Relaxed structures from a DFT study of interstitial F in a stack of orthorhombic Hf0.5Zr0.5O2 between TiN(111) electrodes with 5.6 more O per nm²

They can include metastable forms and reference structures, such as a clean host or a free molecule. Learned potentials proposed many of the starting structures, and made any amorphous part.

A periodic cell (FHf36N60O162Ti80Zr36), relaxed in r2SCAN:
375
Lattice="15.1531 0 0 0 10.5307 0 -0.4786 1.3889 25.1728" pbc="T T T"
Ti 1.721 2.495 0.042
Ti 7.716 2.518 0.019
Ti 10.685 2.479 0.003
Ti 4.668 2.592 0.017
Ti 12.285 5.222 0.027
Ti 4.603 7.849 0.018
Ti 7.625 7.821 0.022
Ti 10.769 7.759 0.009
Ti 9.179 10.36 0.034
Ti 3.208 5.131 0.075
Ti 1.677 7.772 0.059
Ti 3.171 10.377 0.06
N 12.263 3.441 1.02
N 10.717 0.749 1.109
N 1.664 0.774 1.148
N 4.676 0.81 1.133
N 7.697 0.787 1.136
N 13.778 0.829 1.068
N 0.185 3.43 1.093
N 6.203 3.449 1.108
N 1.656 6.028 1.138
N 10.769 5.998 1.129
N 4.682 6.077 1.149
N 7.728 6.056 1.065
N 13.787 6.072 1.11
N 9.221 8.618 1.102
N 0.135 8.706 1.095
N 6.186 8.708 1.103
N 12.277 8.701 1.087
N 3.187 3.406 1.177
N 9.206 3.373 1.157
N 3.153 8.673 1.191
Ti 9.229 1.642 2.309
Ti 0.123 1.668 2.295
Ti 3.168 1.664 2.314
Ti 6.199 1.679 2.317
Ti 12.28 1.677 2.266
Ti 1.667 4.294 2.309
Ti 4.7 4.295 2.336
Ti 7.699 4.306 2.308
Ti 10.734 4.267 2.286
Ti 13.796 4.31 2.257
Ti 0.114 6.929 2.304
Ti 3.187 6.944 2.341
Ti 6.196 6.921 2.308
Ti 9.225 6.924 2.284
Ti 12.286 6.942 2.302
Ti 1.661 9.569 2.312
Ti 4.686 9.561 2.332
Ti 7.711 9.552 2.31
Ti 10.729 9.55 2.285
Ti 13.78 9.592 2.276
N 1.647 2.549 3.549
N 10.749 2.535 3.536
N 13.777 2.556 3.519
N 0.136 5.181 3.539
N 9.223 5.158 3.548
N 12.27 5.178 3.523
N 1.641 7.812 3.549
N 10.749 7.799 3.536
N 13.781 7.822 3.533
N 0.132 10.455 3.542
N 12.263 10.452 3.515
N 4.691 2.537 3.571
N 7.715 2.53 3.566
N 3.174 5.178 3.566
N 6.202 5.161 3.569
N 4.693 7.806 3.576
N 7.718 7.788 3.559
N 3.174 10.445 3.567
N 6.198 10.426 3.566
N 9.218 10.418 3.556
Ti 1.643 0.807 4.791
Ti 4.693 0.785 4.815
Ti 7.696 0.752 4.814
Ti 10.743 0.786 4.781
Ti 13.778 0.792 4.778
Ti 0.128 3.429 4.782
Ti 3.171 3.422 4.81
Ti 6.216 3.381 4.831
Ti 9.232 3.416 4.798
Ti 12.275 3.434 4.763
Ti 4.696 6.049 4.809
Ti 7.701 6.025 4.816
Ti 10.738 6.047 4.781
Ti 1.644 6.069 4.794
Ti 13.785 6.053 4.795
Ti 6.214 8.646 4.828
Ti 0.129 8.693 4.786
Ti 3.164 8.688 4.812
Ti 9.232 8.675 4.794
Ti 12.275 8.701 4.764
N 12.265 1.692 5.949
N 10.746 4.323 5.938
N 10.748 9.59 5.933
N 6.195 1.618 6.028
N 9.243 1.645 5.974
N 0.141 1.675 5.983
N 3.168 1.691 5.957
N 7.723 4.243 6.038
N 1.645 4.317 5.96
N 4.677 4.277 5.997
N 13.766 4.312 5.978
N 0.145 6.941 5.984
N 6.195 6.882 6.027
N 9.246 6.911 5.976
N 3.171 6.958 5.962
N 12.266 6.954 5.954
N 4.676 9.543 5.995
N 7.724 9.507 6.037
N 1.648 9.586 5.965
N 13.768 9.581 5.972
Ti 10.769 2.596 7.034
Ti 12.206 5.198 7.035
Ti 10.773 7.866 7.035
Ti 12.213 10.468 7.03
Ti 7.727 2.44 7.108
Ti 4.66 2.536 7.101
Ti 1.694 2.572 7.055
Ti 13.774 2.567 7.06
Ti 6.188 5.108 7.103
Ti 0.149 5.187 7.069
Ti 3.142 5.226 7.054
Ti 9.252 5.179 7.087
Ti 7.728 7.706 7.107
Ti 1.688 7.835 7.059
Ti 4.667 7.805 7.098
Ti 13.778 7.836 7.061
Ti 6.19 10.373 7.105
Ti 9.257 10.441 7.084
Ti 0.147 10.452 7.066
Ti 3.148 10.494 7.056
O 1.629 0.847 8.343
O 10.749 0.858 8.268
O 3.166 3.492 8.289
O 12.291 3.486 8.334
O 1.632 6.109 8.349
O 10.744 6.144 8.279
O 3.169 8.758 8.289
O 12.301 8.765 8.31
O 4.562 0.635 8.532
O 7.559 0.628 8.519
O 13.968 0.806 8.528
O 6.35 3.236 8.519
O 9.355 3.264 8.515
O -0.033 3.43 8.527
O 4.557 5.903 8.521
O 7.554 5.88 8.503
O 13.979 6.07 8.54
O 6.356 8.519 8.523
O 9.357 8.526 8.504
O -0.039 8.701 8.54
Hf 0.466 1.775 9.791
Hf 13.461 4.412 9.783
Hf 0.461 7.034 9.799
Hf 13.463 9.67 9.776
Hf 5.868 1.558 9.89
Hf 8.038 4.188 9.868
Hf 5.85 6.821 9.887
Hf 8.025 9.459 9.85
Hf 10.619 1.947 9.998
Hf 3.291 4.582 10.025
Hf 10.588 7.194 10.024
Hf 3.302 9.845 10.024
O 12.081 5.785 10.607
O 12.09 11.077 10.622
O 1.836 3.178 10.652
O 9.25 5.739 10.713
O 1.838 8.443 10.652
O 9.306 11.065 10.746
O 4.598 3.133 10.776
O 4.612 8.409 10.786
O 12.021 8.524 10.823
O 1.907 0.634 10.876
O 7.219 2.587 10.934
O 12.023 3.253 10.859
O 6.64 5.185 10.879
O 1.896 5.896 10.882
O 7.239 7.816 10.905
O 6.693 10.476 10.929
O 14.511 3.18 11.137
O 14.505 8.438 11.15
O 14.571 11.068 11.136
O 9.485 3.295 11.246
O 14.56 5.814 11.163
O 9.443 8.635 11.184
O 4.44 0.671 11.257
O 4.424 5.941 11.256
Zr 3.068 2.116 12.094
Zr 10.862 4.691 12.085
Zr 3.071 7.383 12.098
Zr 10.857 10.012 12.056
Zr 13.045 1.909 12.151
Zr 0.894 4.553 12.188
Zr 13.038 7.2 12.166
Zr 0.9 9.82 12.178
O 10.673 6.81 12.254
Zr 8.449 1.689 12.408
Zr 5.467 4.331 12.415
Zr 8.461 7.011 12.405
Zr 5.447 9.625 12.442
O 11.827 3.198 13.406
O 12.398 5.634 13.38
O 7.072 5.764 13.391
O 2.122 5.851 13.446
O 6.899 8.391 13.393
O 11.902 8.538 13.42
O 7.015 11.027 13.434
O 12.292 10.98 13.423
O 1.652 3.064 13.45
O 6.876 3.124 13.45
O 1.646 8.335 13.451
O 2.105 11.11 13.453
O 9.6 10.545 13.646
O 4.319 2.668 13.686
O 9.651 5.207 13.742
O 4.33 7.942 13.689
O 14.198 2.437 13.883
O -0.194 5.058 13.94
O 14.199 7.695 13.883
O -0.242 10.352 13.89
O 9.223 2.574 14.069
O 4.703 5.24 14.081
O 9.207 7.865 14.107
O 4.679 10.514 14.114
Hf 10.912 1.598 14.622
Hf 10.934 6.865 14.569
Hf 0.713 1.562 14.72
Hf 5.822 1.641 14.732
Hf 3.023 4.239 14.669
Hf 8.107 4.246 14.713
Hf 13.255 4.179 14.677
Hf 0.718 6.827 14.715
Hf 5.843 6.887 14.698
Hf 3.006 9.502 14.682
Hf 8.09 9.536 14.7
Hf 13.247 9.486 14.697
O 11.862 2.951 15.909
O 7.129 5.632 15.938
O 12.197 5.597 15.857
O 11.849 8.218 15.904
O 6.787 8.281 15.937
O 12.189 10.851 15.936
O 1.75 2.946 15.971
O 6.79 3.002 15.998
O 2.096 5.581 15.982
O 1.754 8.205 15.975
O 2.076 10.845 15.993
O 7.129 10.91 15.961
O 9.829 6.336 16.307
O 9.817 1.071 16.355
O 4.124 3.704 16.396
O 14.254 8.949 16.436
O 4.111 8.974 16.406
O 9.141 9.035 16.443
O -0.307 1.031 16.457
O 4.774 1.133 16.501
O 9.15 3.735 16.458
O 14.232 3.678 16.46
O -0.288 6.304 16.458
O 4.792 6.396 16.476
Zr 13.194 1.924 17.236
Zr 8.203 1.951 17.243
Zr 10.834 4.594 17.167
Zr 8.213 7.213 17.191
Zr 13.207 7.213 17.197
Zr 10.805 9.843 17.229
Zr 5.747 9.862 17.234
Zr 3.115 1.961 17.298
Zr 0.723 4.567 17.276
Zr 5.759 4.587 17.257
Zr 3.131 7.214 17.28
Zr 0.718 9.835 17.309
O 12.183 5.873 18.424
O 11.837 3.229 18.468
O 7.148 5.895 18.487
O 6.797 8.519 18.49
O 11.863 8.503 18.478
O 12.182 11.136 18.55
O 7.13 11.156 18.506
O 1.766 3.274 18.586
O 6.814 3.274 18.575
O 2.081 5.897 18.577
O 1.784 8.539 18.588
O 2.072 11.175 18.594
O 14.269 2.54 18.94
O 9.789 5.195 18.867
O 9.227 7.826 18.87
O 14.27 7.851 18.923
O 9.772 10.472 18.927
O 9.203 2.547 18.97
O 4.151 2.586 19.034
O -0.317 5.203 18.982
O 4.708 5.197 18.964
O 4.164 7.856 19.009
O -0.309 10.461 19.031
O 4.728 10.477 18.98
Hf 13.164 4.271 19.708
Hf 5.835 6.921 19.735
Hf 10.869 6.915 19.731
Hf 8.141 9.531 19.741
Hf 10.826 1.649 19.795
Hf 0.71 1.68 19.836
Hf 5.827 1.669 19.775
Hf 8.216 4.311 19.793
Hf 0.705 6.939 19.781
Hf 13.174 9.528 19.777
Hf 3.146 9.559 19.843
Hf 3.098 4.306 19.856
O 12.18 5.594 20.932
O 11.856 2.96 21.045
O 6.803 8.214 21.048
O 11.867 8.216 21.037
O 7.137 10.857 21.047
O 7.118 5.585 21.051
O 1.716 2.986 21.181
O 6.767 2.995 21.181
O 2.093 5.638 21.191
O 1.71 8.256 21.181
O 2.138 10.882 21.187
O 12.196 10.889 21.164
O 9.703 6.214 21.278
O 9.297 8.833 21.287
O 9.246 3.597 21.42
O 14.22 3.627 21.356
O -0.335 6.337 21.415
O 4.747 6.29 21.391
O 14.207 8.95 21.416
O 9.742 11.49 21.418
O 4.782 11.55 21.434
O 4.141 3.652 21.549
O 4.15 8.894 21.549
O -0.3 11.536 21.53
Zr 8.188 1.924 22.237
Zr 10.8 9.753 22.235
Zr 3.188 1.927 22.275
Zr 13.276 2.04 22.346
Zr 10.849 4.661 22.281
Zr 3.178 7.146 22.31
Zr 8.253 7.185 22.271
Zr 0.628 9.792 22.274
Zr 0.476 4.693 22.367
Zr 5.719 4.708 22.374
Zr 5.741 9.906 22.409
Zr 13.268 7.241 22.503
F 7.62 9.12 23.143
O 11.734 6.227 23.325
O 14.065 5.469 23.622
O 11.848 3.161 23.744
O 7.05 5.894 23.727
O 11.976 8.783 23.693
O -0.291 3.007 23.839
O 9.606 5.181 23.822
O 9.411 7.851 23.829
O -0.263 8.373 23.83
O 7.042 11.303 23.758
O 5.7 3.251 23.917
O 1.427 5.671 23.95
O 4.21 5.724 23.854
O 4.179 10.986 23.873
O 13.332 11.16 23.906
O 8.681 2.837 24.004
O 2.719 2.97 23.987
O 2.662 8.277 23.974
O 5.507 8.425 23.962
O 10.215 10.84 23.96
O 1.201 10.894 23.955
Ti 13.388 3.972 25.09
Ti -0.332 6.593 25.12
Ti 13.329 9.202 25.119
Ti 8.778 6.47 25.17
Ti 5.679 6.618 25.153
Ti 11.764 11.847 25.157
Ti -0.302 11.881 25.157
Ti 5.689 11.911 25.155

A periodic cell (FHf36N60O162Ti80Zr36), relaxed in r2SCAN:
375
Lattice="15.1531 0 0 0 10.5307 0 -0.4786 1.3889 25.1728" pbc="T T T"
Ti 1.73 2.492 0.033
Ti 4.631 2.558 0.037
Ti 9.112 5.046 0.03
Ti 6.133 5.198 0.013
Ti 1.677 7.781 0.047
Ti 4.625 7.838 0.017
Ti 7.685 7.784 0.017
Ti 10.658 7.788 0.017
Ti 9.092 10.313 0.04
Ti 6.137 10.434 0.007
Ti 7.57 2.521 0.061
Ti 3.191 5.135 0.082
Ti 3.141 10.373 0.054
N 12.195 3.414 0.933
N 13.732 0.842 1.009
N 10.666 0.736 1.062
N 1.642 0.775 1.138
N 4.646 0.785 1.145
N 0.174 3.45 1.072
N 1.631 6.038 1.129
N 7.663 6.032 1.147
N 10.711 5.98 1.052
N 13.744 6.074 1.106
N 0.1 8.718 1.058
N 6.162 8.681 1.13
N 12.229 8.697 1.072
N 7.629 0.758 1.17
N 3.169 3.411 1.191
N 6.128 3.44 1.164
N 9.123 3.361 1.18
N 4.66 6.076 1.159
N 9.176 8.619 1.17
N 3.15 8.665 1.178
Ti 12.242 1.687 2.186
Ti 13.76 4.313 2.24
Ti 13.735 9.604 2.25
Ti 9.184 1.632 2.307
Ti 0.098 1.657 2.281
Ti 3.126 1.661 2.328
Ti 10.696 4.249 2.257
Ti 1.644 4.305 2.3
Ti 7.662 4.267 2.348
Ti 0.086 6.933 2.306
Ti 3.157 6.943 2.338
Ti 6.159 6.933 2.324
Ti 9.19 6.904 2.306
Ti 12.248 6.954 2.265
Ti 4.652 9.549 2.337
Ti 7.673 9.523 2.341
Ti 10.684 9.544 2.289
Ti 1.63 9.572 2.293
Ti 6.144 1.662 2.35
Ti 4.669 4.294 2.353
N 1.616 2.549 3.54
N 10.717 2.527 3.514
N 13.737 2.554 3.482
N 0.1 5.187 3.522
N 12.231 5.174 3.494
N 1.611 7.814 3.538
N 10.72 7.791 3.534
N 13.745 7.824 3.511
N 0.099 10.455 3.517
N 12.23 10.457 3.491
N 4.651 2.529 3.59
N 7.673 2.514 3.591
N 9.194 5.146 3.553
N 3.142 5.184 3.575
N 6.167 5.157 3.591
N 4.662 7.8 3.588
N 7.684 7.778 3.585
N 3.14 10.44 3.566
N 6.163 10.411 3.582
N 9.186 10.412 3.559
Ti 12.244 3.424 4.736
Ti 1.611 0.803 4.789
Ti 4.667 0.772 4.826
Ti 7.668 0.753 4.825
Ti 10.716 0.784 4.765
Ti 13.741 0.794 4.753
Ti 0.099 3.437 4.751
Ti 3.136 3.423 4.812
Ti 9.203 3.411 4.802
Ti 4.666 6.041 4.824
Ti 7.668 6.024 4.828
Ti 10.707 6.036 4.77
Ti 13.745 6.047 4.776
Ti 1.613 6.067 4.793
Ti 0.098 8.705 4.759
Ti 3.131 8.687 4.807
Ti 9.209 8.669 4.801
Ti 12.253 8.692 4.753
Ti 6.173 3.377 4.859
Ti 6.177 8.643 4.855
N 12.24 1.691 5.934
N 1.615 4.322 5.944
N 10.723 4.317 5.927
N 12.24 6.952 5.942
N 1.618 9.591 5.948
N 10.723 9.589 5.928
N 13.739 9.584 5.949
N 6.163 1.609 6.043
N 9.221 1.641 5.971
N 0.107 1.673 5.965
N 3.132 1.691 5.967
N 4.642 4.275 6.007
N 13.735 4.31 5.954
N 0.108 6.94 5.967
N 6.164 6.874 6.043
N 9.224 6.905 5.977
N 3.134 6.959 5.972
N 4.64 9.539 6.001
N 7.697 9.501 6.05
N 7.695 4.236 6.051
Ti 1.641 2.59 7.047
Ti 10.747 2.592 7.022
Ti 13.752 2.573 7.039
Ti 12.181 5.196 7.019
Ti 13.758 7.842 7.046
Ti 10.753 7.863 7.027
Ti 12.19 10.465 7.015
Ti 7.705 2.425 7.116
Ti 4.626 2.535 7.107
Ti 6.16 5.101 7.115
Ti 0.119 5.174 7.057
Ti 3.111 5.217 7.054
Ti 9.232 5.175 7.087
Ti 7.709 7.696 7.117
Ti 4.634 7.808 7.105
Ti 1.64 7.854 7.052
Ti 0.114 10.437 7.054
Ti 6.157 10.365 7.118
Ti 9.231 10.442 7.085
Ti 3.117 10.485 7.056
O 1.595 0.851 8.319
O 10.732 0.856 8.258
O 3.132 3.492 8.291
O 12.279 3.488 8.316
O 1.597 6.116 8.324
O 10.728 6.14 8.273
O 3.136 8.758 8.291
O 12.287 8.767 8.297
O 4.54 0.629 8.544
O 7.536 0.626 8.531
O 13.947 0.806 8.51
O 6.333 3.236 8.529
O 9.342 3.26 8.511
O -0.042 3.427 8.509
O 4.536 5.896 8.537
O 7.53 5.883 8.518
O 13.959 6.071 8.522
O 6.343 8.518 8.541
O 9.342 8.519 8.505
O -0.045 8.698 8.524
Hf 0.471 1.777 9.783
Hf 13.455 4.413 9.764
Hf 0.464 7.036 9.792
Hf 13.458 9.672 9.759
Hf 5.87 1.551 9.894
Hf 8.033 4.184 9.872
Hf 5.855 6.81 9.892
Hf 8.014 9.453 9.856
Hf 10.613 1.944 9.988
Hf 3.305 4.573 10.027
Hf 10.581 7.191 10.017
Hf 3.313 9.836 10.028
O 12.078 5.783 10.594
O 12.087 11.075 10.606
O 1.841 3.169 10.652
O 9.246 5.737 10.71
O 1.842 8.435 10.655
O 9.308 11.058 10.739
O 4.604 3.126 10.779
O 12.021 3.249 10.836
O 4.616 8.402 10.787
O 12.019 8.52 10.807
O 1.918 0.63 10.861
O 7.214 2.589 10.941
O 6.656 5.19 10.905
O 1.907 5.891 10.863
O 7.214 7.83 10.942
O 6.714 10.489 10.96
O 14.512 3.186 11.119
O 14.566 5.813 11.142
O 14.505 8.443 11.134
O 14.577 11.067 11.116
O 9.484 3.29 11.239
O 9.437 8.626 11.179
O 4.452 0.659 11.265
O 4.435 5.932 11.263
Zr 10.858 10.006 12.044
Zr 13.053 1.906 12.124
Zr 3.082 2.108 12.094
Zr 10.862 4.687 12.073
Zr 13.047 7.198 12.143
Zr 3.085 7.376 12.099
Zr 0.905 4.549 12.172
O 10.67 6.806 12.248
Zr 0.913 9.816 12.165
Zr 8.443 1.676 12.406
Zr 5.478 4.325 12.427
Zr 8.463 7.008 12.414
Zr 5.467 9.61 12.452
O 1.666 3.065 13.441
O 11.839 3.193 13.373
O 12.41 5.631 13.351
O 2.141 5.846 13.43
O 7.091 5.764 13.421
O 1.663 8.338 13.448
O 6.906 8.389 13.448
O 11.916 8.531 13.4
O 12.307 10.971 13.388
O 2.124 11.105 13.443
O 6.88 3.117 13.463
O 7.038 11.019 13.469
O 9.613 10.53 13.648
O 4.332 2.657 13.693
O 9.668 5.2 13.747
O 4.348 7.93 13.694
O 14.215 2.432 13.854
O -0.179 5.064 13.911
O 14.219 7.692 13.857
O -0.224 10.355 13.867
O 9.231 2.57 14.054
O 4.724 5.24 14.09
O 9.224 7.866 14.105
O 4.694 10.512 14.111
Hf 10.949 6.865 14.549
Hf 10.922 1.592 14.587
Hf 13.271 4.177 14.638
Hf 0.736 1.561 14.702
Hf 3.046 4.232 14.661
Hf 8.115 4.24 14.721
Hf 0.741 6.826 14.696
Hf 5.866 6.885 14.736
Hf 3.031 9.496 14.682
Hf 8.112 9.527 14.735
Hf 13.271 9.482 14.666
Hf 5.835 1.629 14.754
O 12.219 5.599 15.825
O 11.879 2.956 15.86
O 11.875 8.221 15.878
O 12.213 10.855 15.886
O 1.783 2.936 15.957
O 6.814 2.986 16.015
O 2.119 5.579 15.964
O 7.152 5.616 15.976
O 1.783 8.201 15.969
O 6.824 8.255 16.01
O 2.104 10.841 15.988
O 7.145 10.889 16
O 9.837 1.06 16.335
O 9.852 6.349 16.306
O -0.278 1.018 16.428
O 4.153 3.701 16.396
O 9.177 3.725 16.444
O 14.266 3.676 16.404
O -0.262 6.301 16.428
O 4.153 8.972 16.408
O 14.281 8.95 16.409
O 4.801 1.112 16.522
O 4.808 6.382 16.491
O 9.174 9.015 16.467
Zr 10.86 4.595 17.126
Zr 8.229 1.943 17.245
Zr 13.222 1.93 17.169
Zr 0.753 4.56 17.247
Zr 13.24 7.211 17.164
Zr 10.854 9.836 17.188
Zr 3.143 1.955 17.299
Zr 5.769 4.588 17.286
Zr 3.156 7.219 17.277
Zr 8.264 7.208 17.256
Zr 0.745 9.835 17.302
Zr 5.778 9.847 17.294
O 11.874 3.225 18.4
O 12.226 5.856 18.389
O 11.894 8.485 18.442
O 7.159 5.926 18.536
O 12.225 11.12 18.477
O 1.802 3.28 18.564
O 6.85 3.288 18.596
O 2.125 5.892 18.562
O 1.822 8.538 18.581
O 6.848 8.554 18.613
O 2.101 11.182 18.598
O 7.173 11.175 18.554
O 9.803 5.223 18.817
O 14.305 2.536 18.854
O 9.248 2.567 18.945
O -0.284 5.216 18.928
O 14.308 7.856 18.889
O 9.817 10.454 18.899
O 4.206 2.596 19.019
O 4.753 5.216 19.006
O 9.263 7.84 18.958
O 4.214 7.861 19.002
O -0.273 10.463 19.02
O 4.761 10.483 19.02
Hf 10.888 1.649 19.708
Hf 13.204 4.269 19.652
Hf 10.938 6.892 19.712
Hf 13.209 9.524 19.734
Hf 0.724 1.707 19.823
Hf 5.871 1.685 19.809
Hf 3.125 4.29 19.849
Hf 8.253 4.334 19.77
Hf 0.736 6.931 19.755
Hf 5.853 6.945 19.803
Hf 8.234 9.563 19.823
Hf 3.17 9.55 19.857
O 11.903 2.971 20.931
O 12.232 5.582 20.905
O 11.87 8.251 21.001
O 1.807 2.956 21.14
O 7.151 5.581 21.09
O 7.192 10.87 21.116
O 12.255 10.924 21.08
O 6.824 2.982 21.231
O 14.368 3.589 21.21
O 2.103 5.619 21.17
O 1.727 8.24 21.173
O 6.846 8.219 21.236
O 2.195 10.857 21.203
O 9.761 6.219 21.255
O 9.79 11.465 21.308
O 9.276 3.637 21.378
O -0.332 6.344 21.368
O 4.774 6.268 21.439
O 14.217 8.967 21.398
O 4.184 3.633 21.537
O 9.276 8.845 21.478
O 4.177 8.855 21.55
O -0.226 11.538 21.52
O 4.818 11.543 21.455
Zr 8.357 1.983 22.24
Zr 13.308 2.084 22.241
Zr 10.871 9.819 22.201
Zr 3.212 1.922 22.279
Zr 10.951 4.619 22.303
Zr 3.168 7.099 22.324
Zr 8.295 7.055 22.277
Zr 0.657 9.796 22.256
Zr 0.473 4.716 22.371
Zr 5.736 4.654 22.398
Zr 5.756 9.905 22.397
Zr 13.301 7.268 22.483
F 10.495 2.644 23.321
O 11.72 6.312 23.274
O 12.525 3.627 23.369
O 14.145 5.593 23.607
O 11.876 8.802 23.7
O -0.128 3.074 23.823
O 9.583 5.315 23.771
O 7.012 5.772 23.801
O -0.276 8.4 23.813
O 7.112 10.935 23.838
O 13.233 11.257 23.838
O 5.609 3.186 23.944
O 1.5 5.684 23.907
O 4.211 5.716 23.885
O 5.67 8.447 23.946
O 10.104 10.786 23.936
O 1.191 10.892 23.948
O 4.181 10.953 23.881
O 2.727 2.959 23.991
O 8.653 8.153 23.996
O 2.684 8.273 23.966
O 8.324 2.894 24.055
Ti 13.417 4.008 25.036
Ti -0.328 1.393 25.124
Ti 9.958 3.856 25.129
Ti -0.365 6.666 25.127
Ti 13.288 9.182 25.105
Ti 11.775 6.581 25.166
Ti 11.7 11.75 25.154
